Relaxed surfaces of PtTeBi (P3m1)

Miller indices refer to the conventional cell with roughly a = 4.2 Å, c = 5.3 Å. A slab's termination, or an adsorbate's site, needn't be the most stable one. Unless it was free, the lattice is the bulk crystal's, which may come from another functional.

A (0001) slab (2 Bi, 2 Pt and 2 Te atoms), relaxed in RPBE with the first 2 atoms held:
6
Lattice="4.12 0 0 -2.06 3.568 0 0 0 22.6729" pbc="T T F"
Te 0 2.379 10.018
Bi 2.06 1.189 12.655
Bi 2.06 1.189 7.18
Pt 0 0 8.684
Pt 0 0 14.187
Te 0 2.379 15.451

A (0001) slab (2 Bi, 2 Pt and 2 Te atoms), relaxed in RPBE with the first 3 atoms held:
6
Lattice="4.12 0 0 -2.06 3.568 0 0 0 22.6729" pbc="T T F"
Bi 2.06 1.189 5.93
Pt 0 0 7.434
Te 0 2.379 8.768
Bi 2.06 1.189 11.564
Pt 0 0 13.085
Te 0 2.379 14.35

A (0001) slab with H added as an adsorbate (6 Bi, 1 H, 6 Pt and 6 Te atoms), relaxed in RPBE with the first 9 atoms held:
19
Lattice="0 7.136 0 -6.18 3.568 0 0 0 22.6729" pbc="T T F"
Bi -2.06 1.189 5.93
Bi -4.12 4.757 5.93
Bi 0 4.757 5.93
Pt 0 0 7.434
Pt -2.06 3.568 7.434
Pt -4.12 7.136 7.434
Te -4.12 2.379 8.768
Te 0 2.379 8.768
Te -2.06 5.947 8.768
H -2.054 3.62 11.252
Bi -4.281 4.868 11.611
Bi -2.054 8.155 11.61
Bi -6.007 8.436 11.611
Pt -2.054 3.585 12.868
Pt -6.176 3.584 13.215
Pt -4.113 7.152 13.216
Te -4.025 2.446 14.404
Te -0.084 2.446 14.404
Te -2.054 5.864 14.406

A (0001) slab with H added as an adsorbate (6 Bi, 1 H, 6 Pt and 6 Te atoms), relaxed in RPBE with the first 9 atoms held:
19
Lattice="0 7.136 0 -6.18 3.568 0 0 0 22.6729" pbc="T T F"
Te -4.12 2.379 5.972
Te 0 2.379 5.972
Te -2.06 5.947 5.972
Pt 0 0 7.236
Pt -2.06 3.568 7.236
Pt -4.12 7.136 7.236
Bi -2.06 1.189 8.768
Bi -4.12 4.757 8.768
Bi 0 4.757 8.768
Te -0.023 2.342 11.648
Te -2.041 5.984 11.648
Te -4.227 9.576 11.636
Pt -2.083 3.585 12.922
Pt -4.148 7.145 12.922
Pt -6.162 10.693 13.137
Bi -0.021 4.64 14.497
Bi -4.03 4.832 14.497
Bi -2.385 8.512 14.563
H -0.542 0.312 14.652

A (0001) slab with H added as an adsorbate (6 Bi, 1 H, 6 Pt and 6 Te atoms), relaxed in RPBE with the first 9 atoms held:
19
Lattice="0 7.136 0 -6.18 3.568 0 0 0 22.6729" pbc="T T F"
Te -4.12 2.379 5.972
Te 0 2.379 5.972
Te -2.06 5.947 5.972
Pt 0 0 7.236
Pt -2.06 3.568 7.236
Pt -4.12 7.136 7.236
Bi -2.06 1.189 8.768
Bi -4.12 4.757 8.768
Bi 0 4.757 8.768
Te 0 2.33 11.652
Te -4.194 2.425 11.662
Te -1.986 5.993 11.662
Pt -2.055 3.573 12.926
Pt -4.125 7.142 12.926
Pt 0 0.005 13.187
Bi -2.241 1.297 14.519
Bi 0 4.623 14.505
Bi -3.939 4.865 14.519
H 0 0.337 14.768

A (0001) slab with CO added as an adsorbate (6 Bi, 1 C, 1 O, 6 Pt and 6 Te atoms), relaxed in RPBE with the first 9 atoms held:
20
Lattice="0 7.136 0 -6.18 3.568 0 0 0 22.6729" pbc="T T F"
Bi -2.06 1.189 5.93
Bi -4.12 4.757 5.93
Bi 0 4.757 5.93
Pt 0 0 7.434
Pt -2.06 3.568 7.434
Pt -4.12 7.136 7.434
Te -4.12 2.379 8.768
Te 0 2.379 8.768
Te -2.06 5.947 8.768
Bi -4.129 4.75 11.611
Bi -0.009 4.75 11.614
Bi -2.069 8.318 11.611
Pt -2.069 3.56 13.132
Pt -4.128 7.129 13.132
Pt -0.008 7.13 13.133
Te -0.008 2.373 14.399
Te -2.067 5.939 14.398
Te -4.129 9.507 14.399
C -0.882 4.687 18.709
O -6.117 8.865 18.897

A (0001) slab (6 Bi, 6 Pt and 6 Te atoms), relaxed in RPBE with the first 9 atoms held:
18
Lattice="0 7.136 0 -6.18 3.568 0 0 0 22.6729" pbc="T T F"
Te -4.12 2.379 5.972
Te 0 2.379 5.972
Te -2.06 5.947 5.972
Pt 0 0 7.236
Pt -2.06 3.568 7.236
Pt -4.12 7.136 7.236
Bi -2.06 1.189 8.768
Bi -4.12 4.757 8.768
Bi 0 4.757 8.768
Te -4.12 2.38 11.642
Te 0 2.38 11.642
Te -2.06 5.947 11.642
Pt 0 0.001 12.951
Pt -2.06 3.569 12.953
Pt -4.12 7.137 12.951
Bi -2.06 1.191 14.461
Bi -4.121 4.759 14.461
Bi -6.179 8.327 14.461
